Relaxed point defects in BaMo3Te3 (P63/m)

Each is one defect in a periodic cell, named by the atoms that it adds and removes. Nearby atoms may have rearranged, and its site needn't be the most stable one. Unless it was free, the lattice is the bulk crystal's, which may come from another functional.

One interstitial H atom (Ba6HMo18Te18), relaxed in r2SCAN+rVV10 with the lattice free:
43
Lattice="9.5483 0.0084 -0.013 4.7669 -8.2738 0.0011 0.0181 0.0124 -13.8599" pbc="T T T"
Mo 8.514 -1.213 -12.893
Te 11.074 -7.738 -12.714
Mo 4.24 -6.862 -12.69
Te 6.883 -5.75 -12.706
Te 10.642 -3.085 -12.713
Ba 4.932 -2.759 -12.667
Mo 1.469 -0.283 -12.694
H 7.421 -2.568 -12.558
Mo 12.833 -7.996 -10.403
Mo 5.749 -7.088 -10.396
Ba 9.537 -5.483 -10.4
Te 3.631 -5.158 -10.406
Mo 10.055 -1.409 -10.404
Te 3.242 -0.537 -10.404
Te 7.469 -2.507 -10.107
Te 11.062 -7.691 -8.103
Mo 4.238 -6.826 -8.121
Te 6.863 -5.728 -8.086
Te 10.697 -3.074 -8.101
Ba 4.744 -2.74 -8.065
Mo 1.489 -0.257 -8.113
Mo 8.565 -1.142 -8.001
Mo 12.823 -7.968 -5.798
Ba 9.543 -5.474 -5.793
Te 3.627 -5.158 -5.785
Te 7.442 -2.512 -5.75
Mo 10.082 -1.394 -5.805
Te 3.261 -0.513 -5.791
Mo 5.748 -7.091 -5.749
Te 11.078 -7.653 -3.489
Mo 4.281 -6.792 -3.469
Te 6.893 -5.693 -3.461
Te 10.725 -3.05 -3.49
Ba 4.731 -2.715 -3.486
Mo 8.6 -1.098 -3.515
Mo 1.527 -0.213 -3.473
Te 7.454 -2.533 -1.372
Mo 12.81 -7.992 -1.182
Mo 5.741 -7.111 -1.189
Ba 9.546 -5.509 -1.163
Mo 10.063 -1.422 -1.175
Te 3.631 -5.17 -1.138
Te 3.241 -0.56 -1.132
